Relaxed point defects in Al2SnTe (I-42d)

Each is one defect in a periodic cell, named by the atoms that it adds and removes. Nearby atoms may have rearranged, and its site needn't be the most stable one. Unless it was free, the lattice is the bulk crystal's, which may come from another functional.

One Al vacancy (Al31Sn16Te16), relaxed in r2SCAN+rVV10:
63
Lattice="-12.419 0 0 0 -12.419 0 18.6285 18.6285 12.4515" pbc="T T T"
Te -9.374 -9.358 0.035
Te -3.05 -3.058 0.026
Sn -6.261 -0.012 0.006
Te -9.339 -3.04 0.057
Sn -0.037 0.477 0.427
Al -7.687 -7.8 1.447
Al -1.445 -7.85 1.47
Al -4.704 -4.657 1.556
Al 1.417 -4.657 1.556
Al -1.445 -1.464 1.642
Al -4.814 1.552 1.556
Al -7.687 -1.514 1.666
Sn -0.037 2.628 2.686
Te -3.05 -6.257 3.087
Te 3.08 -6.275 3.056
Sn -6.221 -3.164 3.125
Sn 0.013 -3.086 3.146
Te 3.045 0.044 3.078
Sn -6.261 3.117 3.107
Te -3.225 -0.049 3.167
Al 1.59 4.205 4.339
Al 1.656 -1.64 4.642
Al 4.648 1.537 4.628
Al -1.568 1.578 4.609
Al -4.651 4.539 4.642
Al -1.509 -4.612 4.684
Al 4.632 -4.632 4.662
Al -4.711 -1.719 4.735
Te 0.055 6.035 6.095
Te 0.016 -0.031 6.2
Sn -3.065 3.11 6.192
Sn 3.129 3.06 6.178
Te 6.225 6.183 6.233
Sn -3.082 9.266 6.24
Sn 3.118 9.272 6.232
Te 6.226 0.009 6.281
Al 1.636 1.552 7.748
Al 1.662 7.678 7.736
Al 7.872 1.637 7.828
Al 4.554 4.638 7.782
Al 10.763 4.676 7.783
Al 7.845 7.762 7.816
Al 4.554 10.856 7.793
Al 10.763 10.877 7.771
Te 12.434 3.131 9.331
Te 12.436 9.306 9.283
Sn 3.127 12.467 9.325
Sn 9.327 12.462 9.333
Sn 3.145 6.204 9.373
Sn 9.338 6.254 9.386
Te 6.225 9.345 9.364
Te 6.265 3.279 9.469
Al 13.917 11.033 10.829
Al 13.978 4.775 10.923
Al 10.858 7.777 10.937
Al 7.866 10.955 10.923
Al 4.7 13.926 10.88
Al 10.842 13.946 10.903
Al 4.641 7.736 10.955
Al 7.8 5.11 11.226
Te 15.404 9.363 12.397
Sn 6.222 12.4 12.418
Sn 12.408 12.478 12.439
